Relaxed structures from a DFT study of Sn on As's site at the coherent twin boundary on (111) in InAs (F-43m)

They can include metastable forms and reference structures, such as a clean host or a free molecule. Learned potentials proposed many of the starting structures, and made any amorphous part.

A guest at one site (As119In120Sn, charge -1), relaxed in r2SCAN:
240
Lattice="12.9594 -7.4821 0 0 14.9643 0 0 0 35.287" pbc="T T T"
As 6.479 -3.74 2.635
As 10.8 -3.741 2.635
As 0.001 0 2.634
As 4.32 0.001 2.636
As 8.64 0 2.628
As 2.161 3.741 2.635
As 6.482 3.742 2.635
As 10.801 3.742 2.636
As 0.001 7.481 2.635
As 4.321 7.483 2.628
As 8.641 7.483 2.635
As 2.16 11.224 2.635
In 8.64 -4.987 3.518
In 2.161 -1.246 3.52
In 6.483 -1.245 3.515
In 10.798 -1.245 3.515
In 0.001 2.494 3.519
In 4.322 2.496 3.517
In 8.641 2.492 3.515
In 2.164 6.237 3.515
In 6.479 6.238 3.515
In 10.801 6.236 3.519
In 0.001 9.975 3.517
In 4.32 9.974 3.515
As 8.639 -4.987 6.157
As 2.162 -1.247 6.158
As 6.487 -1.244 6.153
As 10.796 -1.243 6.153
As 0.001 2.496 6.158
As 4.323 2.496 6.157
As 8.64 2.489 6.153
As 2.166 6.239 6.153
As 6.475 6.238 6.153
As 10.799 6.235 6.158
As 0.001 9.975 6.157
As 4.322 9.971 6.153
In 10.799 -6.233 7.048
In 4.329 -2.498 7.032
In 2.164 1.25 7.048
In 0.002 4.998 7.032
In 8.633 4.984 7.033
In 0.001 12.468 7.048
In 8.642 -2.494 7.052
In 6.48 1.247 7.052
In 10.801 1.249 7.052
In 4.32 4.988 7.052
In 2.161 8.731 7.052
In 6.482 8.729 7.052
As 10.803 -6.236 9.694
As 4.34 -2.505 9.674
As 8.646 -2.495 9.702
As 2.158 1.246 9.694
As 6.477 1.244 9.701
As 10.799 1.252 9.701
As 0.001 5.011 9.674
As 4.315 4.987 9.702
As 8.621 4.977 9.675
As 2.162 8.735 9.702
As 6.484 8.726 9.701
As 0.001 12.473 9.694
In 8.645 -4.991 10.589
In 2.183 -1.26 10.556
In 6.483 -1.251 10.586
In 10.803 -1.242 10.586
In 0.001 2.521 10.557
In 4.314 2.491 10.589
In 8.635 2.494 10.586
In 2.158 6.24 10.586
In 6.477 6.231 10.586
In 10.777 6.222 10.556
In 0 9.983 10.589
In 4.325 9.976 10.586
As 8.645 -4.991 13.23
As 2.175 -1.255 13.178
As 6.478 -1.248 13.226
As 10.802 -1.248 13.226
As 0.001 2.511 13.179
As 4.315 2.492 13.23
As 8.64 2.496 13.226
As 2.158 6.235 13.225
As 6.482 6.234 13.226
As 10.784 6.227 13.178
As 0.001 9.982 13.23
As 4.321 9.979 13.226
In -0.001 -0.001 14.033
In 6.484 -3.744 14.111
In 10.81 -3.746 14.116
In 4.312 -0.006 14.117
In 8.639 0 14.101
In 2.15 3.737 14.116
In 6.476 3.739 14.111
In 10.799 3.752 14.117
In 0 7.487 14.111
In 4.32 7.482 14.102
In 8.648 7.476 14.117
In 2.161 11.234 14.116
As 8.641 -0.001 16.745
As 4.319 7.483 16.745
As 6.469 -3.736 16.756
As 10.766 -3.71 16.761
Sn 0 0 16.755
As 4.365 0.013 16.762
As 6.489 3.747 16.756
As 10.788 3.695 16.762
As 2.194 3.773 16.762
As 0 7.47 16.756
As 8.596 7.495 16.762
As 2.169 11.18 16.762
In 4.305 -2.486 17.623
In 8.619 -2.476 17.63
In 10.793 1.219 17.63
In 6.507 1.255 17.629
In -0.001 4.971 17.623
In 4.339 5.007 17.629
In 8.653 4.996 17.622
In 2.165 8.703 17.629
In 6.453 8.737 17.63
In 10.74 -6.201 17.66
In 2.22 1.281 17.657
In 12.957 4.919 17.66
As 4.313 -2.491 20.277
As 8.63 -2.494 20.283
As 10.803 1.238 20.283
As 2.194 1.267 20.314
As 6.485 1.254 20.283
As -0.001 4.981 20.277
As 4.329 4.988 20.283
As 8.644 4.991 20.277
As 2.155 8.72 20.283
As 6.473 8.737 20.283
As 10.763 8.748 20.316
As -0.001 12.429 20.316
In 12.958 -5 21.15
In 2.149 -1.242 21.15
In 10.797 -1.256 21.155
In 6.473 -1.242 21.154
In 4.336 2.503 21.192
In 8.646 2.496 21.155
In 2.161 6.226 21.154
In 6.485 6.24 21.155
In 10.808 6.239 21.15
In -0.001 9.954 21.193
In 4.31 9.978 21.155
In 8.62 9.986 21.193
As 8.624 -4.98 23.836
As 10.798 -1.252 23.807
As 2.159 -1.248 23.806
As 6.475 -1.244 23.807
As -0.001 2.494 23.806
As 4.333 2.502 23.835
As 8.643 2.495 23.807
As 2.16 6.23 23.807
As 6.482 6.237 23.807
As 10.798 6.235 23.806
As -0.001 9.959 23.836
As 4.315 9.977 23.807
In 6.465 -3.734 24.703
In 10.799 -3.745 24.692
In -0.001 -0.001 24.688
In 4.316 0 24.693
In 8.638 -0.001 24.688
In 2.158 3.738 24.693
In 6.492 3.748 24.703
In 10.8 3.742 24.693
In -0.001 7.466 24.703
In 4.319 7.481 24.688
In 8.64 7.482 24.693
In 2.156 11.224 24.693
As 0 0 27.348
As 8.639 0 27.348
As 4.319 7.482 27.348
As 6.474 -3.738 27.359
As 10.799 -3.742 27.351
As 4.319 0 27.351
As 2.159 3.741 27.351
As 6.485 3.744 27.359
As 10.799 3.741 27.351
As 0 7.476 27.359
As 8.64 7.482 27.352
As 2.159 11.224 27.351
In 8.638 -4.987 28.225
In 2.159 -1.246 28.228
In 6.479 -1.243 28.231
In 10.797 -1.249 28.231
In 0 2.493 28.228
In 4.321 2.495 28.224
In 8.643 2.493 28.231
In 2.162 6.233 28.231
In 6.48 6.239 28.231
In 10.801 6.236 28.228
In 0 9.975 28.225
In 4.316 9.975 28.231
As 8.639 -4.988 30.871
As 2.159 -1.247 30.874
As 6.48 -1.246 30.876
As 10.798 -1.247 30.876
As 0 2.493 30.874
As 4.32 2.494 30.871
As 8.64 2.493 30.876
As 2.161 6.235 30.876
As 6.479 6.236 30.876
As 10.8 6.235 30.874
As 0 9.976 30.871
As 4.319 9.975 30.876
In 10.799 -6.235 31.753
In 4.319 -2.494 31.752
In 8.639 -2.495 31.754
In 2.161 1.247 31.752
In 6.479 1.248 31.754
In 10.801 1.247 31.753
In 0 4.987 31.752
In 4.321 4.987 31.753
In 8.641 4.989 31.752
In 2.159 8.729 31.754
In 6.481 8.73 31.754
In 0 12.47 31.753
As 10.8 -6.235 34.397
As 4.32 -2.493 34.398
As 8.64 -2.495 34.398
As 2.16 1.247 34.397
As 6.479 1.248 34.398
As 10.801 1.248 34.398
As 0 4.988 34.398
As 4.32 4.987 34.397
As 8.641 4.989 34.398
As 2.159 8.73 34.398
As 6.481 8.73 34.398
As 0 12.47 34.397
In 6.48 -3.74 35.279
In 10.8 -3.741 35.28
In 0.001 0 35.279
In 4.32 0.001 35.28
In 8.64 0 35.274
In 2.161 3.741 35.28
In 6.481 3.742 35.279
In 10.8 3.742 35.28
In 0.001 7.482 35.279
In 4.32 7.483 35.274
In 8.641 7.483 35.28
In 2.16 11.224 35.28
